Relaxed surfaces of MnRh4Ga3 (Fd-3m)

Miller indices refer to the conventional cell with roughly a = 12.0 Å. A slab's termination, or an adsorbate's site, needn't be the most stable one. Unless it was free, the lattice is the bulk crystal's, which may come from another functional.

A (110) slab (24 Ga, 8 Mn and 32 Rh atoms, net moment 35.3 μB), relaxed in RPBE with the first 32 atoms held:
64
Lattice="8.6456 0 0 0 12.2267 0 0 0 20.8894" pbc="T T F"
Ga 2.161 0.091 5.833
Ga 6.484 12.136 5.833
Mn 2.161 3.039 5.902
Ga 6.484 3.032 5.882
Ga 2.161 6.032 5.946
Ga 6.484 6.195 5.946
Ga 2.161 9.194 5.882
Mn 6.484 9.188 5.902
Rh 4.378 1.511 6.102
Rh 8.59 1.511 6.102
Rh 4.388 4.587 6.067
Rh 8.581 4.587 6.067
Rh 0.065 7.64 6.067
Rh 4.258 7.64 6.067
Rh 0.056 10.716 6.102
Rh 4.267 10.716 6.102
Ga 0 0 8.147
Ga 4.323 0 8.147
Rh 2.161 1.468 8.147
Rh 6.484 1.528 8.147
Ga 0.065 3.103 8.147
Ga 4.258 3.103 8.147
Rh 6.484 4.524 8.147
Rh 2.161 4.585 8.147
Mn 0 6.113 8.147
Mn 4.323 6.113 8.147
Rh 6.484 7.642 8.147
Rh 2.161 7.702 8.147
Ga 4.388 9.124 8.147
Ga 8.58 9.124 8.147
Rh 2.161 10.698 8.147
Rh 6.484 10.759 8.147
Rh 4.338 1.52 10.24
Rh 8.631 1.52 10.24
Ga 2.161 6.076 10.231
Ga 6.484 6.15 10.231
Rh 0.015 10.706 10.24
Rh 4.308 10.706 10.24
Ga 2.161 0.05 10.348
Mn 2.161 3.054 10.308
Ga 6.484 3.071 10.256
Rh 4.337 4.579 10.303
Rh 8.632 4.579 10.303
Rh 0.014 7.648 10.303
Rh 4.309 7.648 10.303
Ga 2.161 9.156 10.256
Mn 6.484 9.172 10.308
Ga 6.484 12.176 10.348
Rh 6.484 1.604 12.293
Rh 6.484 4.609 12.325
Rh 2.161 7.617 12.325
Rh 2.161 10.623 12.293
Rh 2.161 1.576 12.377
Rh 2.161 4.624 12.362
Rh 6.484 7.602 12.362
Rh 6.484 10.651 12.377
Mn 0 0 12.513
Mn 4.323 0 12.513
Ga 0.029 3.018 12.524
Ga 4.294 3.018 12.524
Ga 4.352 9.209 12.524
Ga 8.617 9.209 12.524
Ga 0 6.113 12.59
Ga 4.323 6.113 12.59

A (110) slab with O added as an adsorbate (24 Ga, 8 Mn, 1 O and 32 Rh atoms, net moment 35.3 μB), relaxed in RPBE with the first 32 atoms held:
65
Lattice="8.6456 0 0 0 12.2267 0 0 0 20.8894" pbc="T T F"
Ga 0.029 3.017 5.836
Ga 4.294 3.017 5.836
Ga 0 6.113 5.778
Ga 4.323 6.113 5.778
Ga 4.352 9.21 5.836
Ga 8.616 9.21 5.836
Mn 0 0 5.859
Mn 4.323 0 5.859
Rh 2.161 1.579 6.001
Rh 6.484 1.596 6.046
Rh 2.161 4.622 6.011
Rh 6.484 4.614 6.019
Rh 2.161 7.613 6.019
Rh 6.484 7.605 6.011
Rh 2.161 10.63 6.046
Rh 6.484 10.648 6.001
Ga 2.161 0.046 8.016
Rh 4.366 4.585 8.038
Rh 8.603 4.585 8.038
Rh 0.043 7.642 8.038
Rh 4.28 7.642 8.038
Ga 6.484 12.181 8.016
Rh 4.366 1.528 8.124
Rh 8.603 1.528 8.124
Mn 2.161 3.057 8.081
Ga 6.484 3.057 8.081
Ga 2.161 6.067 8.147
Ga 6.484 6.159 8.147
Ga 2.161 9.17 8.081
Mn 6.484 9.17 8.081
Rh 0.043 10.698 8.124
Rh 4.28 10.698 8.124
Ga 0.003 0.009 10.219
Ga 4.32 0.009 10.219
Rh 2.161 1.483 10.228
Rh 6.484 1.52 10.194
Ga 0.055 3.091 10.223
Ga 4.268 3.091 10.223
Rh 2.161 4.57 10.247
Rh 6.484 4.555 10.186
Mn 0.001 6.111 10.227
Mn 4.322 6.111 10.227
Rh 2.161 7.675 10.191
Ga 4.369 9.127 10.217
Ga 8.599 9.127 10.217
Rh 2.161 10.699 10.172
Rh 6.484 10.724 10.219
Rh 6.484 7.655 10.251
Rh 0.065 10.721 12.247
Rh 4.258 10.721 12.247
Rh 4.455 1.526 12.266
Rh 8.514 1.526 12.266
Rh 4.39 4.582 12.292
Rh 8.578 4.582 12.292
Rh 0.072 7.635 12.301
Rh 4.25 7.635 12.301
Ga 2.161 6.015 12.422
Ga 6.484 6.193 12.434
Mn 2.161 3.045 12.512
Ga 6.484 3.067 12.5
Ga 2.161 9.168 12.463
Mn 6.484 9.179 12.48
Ga 6.484 12.135 12.521
Ga 2.161 0.009 12.552
O 2.161 1.599 13.653

A (110) slab with O added as an adsorbate (24 Ga, 8 Mn, 1 O and 32 Rh atoms, net moment 34.3 μB), relaxed in RPBE with the first 32 atoms held:
65
Lattice="8.6456 0 0 0 12.2267 0 0 0 20.8894" pbc="T T F"
Ga 2.161 0.091 5.833
Ga 6.484 12.136 5.833
Mn 2.161 3.039 5.902
Ga 6.484 3.032 5.882
Ga 2.161 6.032 5.946
Ga 6.484 6.195 5.946
Ga 2.161 9.194 5.882
Mn 6.484 9.188 5.902
Rh 4.378 1.511 6.102
Rh 8.59 1.511 6.102
Rh 4.388 4.587 6.067
Rh 8.581 4.587 6.067
Rh 0.065 7.64 6.067
Rh 4.258 7.64 6.067
Rh 0.056 10.716 6.102
Rh 4.267 10.716 6.102
Ga 0 0 8.147
Ga 4.323 0 8.147
Rh 2.161 1.468 8.147
Rh 6.484 1.528 8.147
Ga 0.065 3.103 8.147
Ga 4.258 3.103 8.147
Rh 6.484 4.524 8.147
Rh 2.161 4.585 8.147
Mn 0 6.113 8.147
Mn 4.323 6.113 8.147
Rh 6.484 7.642 8.147
Rh 2.161 7.702 8.147
Ga 4.388 9.124 8.147
Ga 8.58 9.124 8.147
Rh 2.161 10.698 8.147
Rh 6.484 10.759 8.147
Rh 4.336 1.525 10.239
Ga 6.487 3.071 10.247
Ga 2.167 6.078 10.233
Ga 6.484 6.148 10.232
Rh 4.295 10.685 10.245
Ga 2.178 0.047 10.3
Rh 8.636 1.507 10.251
Mn 2.164 3.044 10.329
Rh 4.333 4.579 10.306
Rh 8.636 4.582 10.305
Rh 0.021 7.64 10.299
Rh 4.308 7.641 10.302
Ga 2.159 9.172 10.28
Mn 6.488 9.167 10.3
Rh 0.027 10.712 10.253
Ga 6.483 12.168 10.357
Rh 6.505 1.621 12.287
Rh 6.475 4.599 12.321
Rh 2.162 7.631 12.327
Rh 2.199 10.736 12.345
Rh 2.186 1.469 12.404
Rh 2.16 4.618 12.366
Rh 6.481 7.606 12.357
Rh 6.509 10.618 12.374
Mn 4.415 0.004 12.52
Ga 0.054 3.027 12.498
Ga 4.275 2.988 12.53
Ga 4.339 9.222 12.546
Ga 8.64 9.182 12.506
Ga 4.335 6.116 12.579
Ga 8.629 6.11 12.59
Mn 8.569 12.22 12.575
O 1.323 12.164 13.69

A (110) slab with O added as an adsorbate (24 Ga, 8 Mn, 1 O and 32 Rh atoms, net moment 34.5 μB), relaxed in RPBE with the first 32 atoms held:
65
Lattice="8.6456 0 0 0 12.2267 0 0 0 20.8894" pbc="T T F"
Ga 0.029 3.017 5.836
Ga 4.294 3.017 5.836
Ga 0 6.113 5.778
Ga 4.323 6.113 5.778
Ga 4.352 9.21 5.836
Ga 8.616 9.21 5.836
Mn 0 0 5.859
Mn 4.323 0 5.859
Rh 2.161 1.579 6.001
Rh 6.484 1.596 6.046
Rh 2.161 4.622 6.011
Rh 6.484 4.614 6.019
Rh 2.161 7.613 6.019
Rh 6.484 7.605 6.011
Rh 2.161 10.63 6.046
Rh 6.484 10.648 6.001
Ga 2.161 0.046 8.016
Rh 4.366 4.585 8.038
Rh 8.603 4.585 8.038
Rh 0.043 7.642 8.038
Rh 4.28 7.642 8.038
Ga 6.484 12.181 8.016
Rh 4.366 1.528 8.124
Rh 8.603 1.528 8.124
Mn 2.161 3.057 8.081
Ga 6.484 3.057 8.081
Ga 2.161 6.067 8.147
Ga 6.484 6.159 8.147
Ga 2.161 9.17 8.081
Mn 6.484 9.17 8.081
Rh 0.043 10.698 8.124
Rh 4.28 10.698 8.124
Ga 4.326 0.017 10.238
Rh 2.175 1.5 10.231
Rh 6.469 1.503 10.184
Ga 0.054 3.096 10.215
Ga 4.293 3.094 10.185
Rh 6.482 4.563 10.192
Mn 0.007 6.117 10.223
Rh 2.17 7.681 10.191
Rh 6.482 7.656 10.249
Ga 4.375 9.137 10.224
Ga 8.599 9.133 10.221
Rh 2.17 10.7 10.175
Rh 6.485 10.726 10.22
Ga 0.002 12.224 10.203
Rh 2.172 4.564 10.255
Mn 4.327 6.101 10.261
Rh 8.628 1.492 12.241
Rh 4.435 1.615 12.317
Rh 4.445 4.454 12.342
Rh 8.622 4.601 12.298
Rh 0.064 7.637 12.295
Rh 4.25 7.644 12.312
Rh 0.059 10.732 12.251
Rh 4.263 10.74 12.267
Ga 6.613 3.03 12.444
Ga 2.184 6.062 12.397
Ga 6.467 6.172 12.426
Ga 2.184 0.066 12.505
Mn 2.084 3.042 12.525
Ga 2.15 9.201 12.483
Mn 6.499 9.196 12.483
Ga 6.478 12.159 12.544
O 3.47 3.02 13.645
